Relaxed structures: R-3m Bi3Se4(0001) on P63/mmc C(0001)

1 cell of Bi3Se4(0001) on 3 of C(0001), with [11-20] along [1-100]; the film is strained by −1.7% and −1.7% in the plane and +2.8% along its normal. The learned potential PET-MAD placed the film on the substrate, for up to three pairs of terminations. DFT then relaxed up to 6 Å on each side of the interface, with the rest of the substrate held and the rest of the film rigid, and the same atoms of each slab alone.

The interface (Bi3C24Se4), relaxed in r2SCAN+rVV10:
31
Lattice="0 4.2539 0 -3.684 -2.1269 0 0 0 38.4" pbc="T T F"
C -1.247 -0.713 7.13
C -2.475 -0.005 7.13
C -0.019 -0.005 7.13
C -2.475 1.413 7.13
C -0.019 1.413 7.13
C -1.247 2.122 7.13
C -2.462 -1.42 10.633
C -2.462 -0.002 10.633
C -0.006 -0.002 10.633
C -1.234 0.707 10.633
C -1.234 2.125 10.633
C -0.006 2.834 10.633
C -3.682 -0.686 14.085
C -1.226 -0.686 14.085
C -2.456 0.024 14.085
C 0 0.024 14.085
C -2.454 1.441 14.085
C -1.228 2.151 14.085
C -2.383 0.005 17.517
C -3.613 0.715 17.517
C -1.157 0.715 17.517
C -3.611 2.131 17.517
C -1.155 2.131 17.517
C -2.385 2.842 17.518
Se -1.129 -0.648 20.957
Bi -2.412 1.385 22.384
Se -3.598 -0.671 24.368
Bi -1.184 3.511 26.024
Se -2.411 1.386 27.706
Bi -3.635 -0.736 29.731
Se -1.183 3.518 31.178

The strained slab of R-3m Bi3Se4(0001) alone (Bi3Se4), relaxed in r2SCAN+rVV10:
7
Lattice="0 4.2539 0 -3.684 -2.1269 0 0 0 24" pbc="T T F"
Se -1.096 -0.586 6.925
Bi -2.382 1.443 8.355
Se -3.566 -0.607 10.342
Bi -1.154 3.571 11.999
Se -2.381 1.447 13.681
Bi -3.605 -0.676 15.705
Se -1.153 3.579 17.153
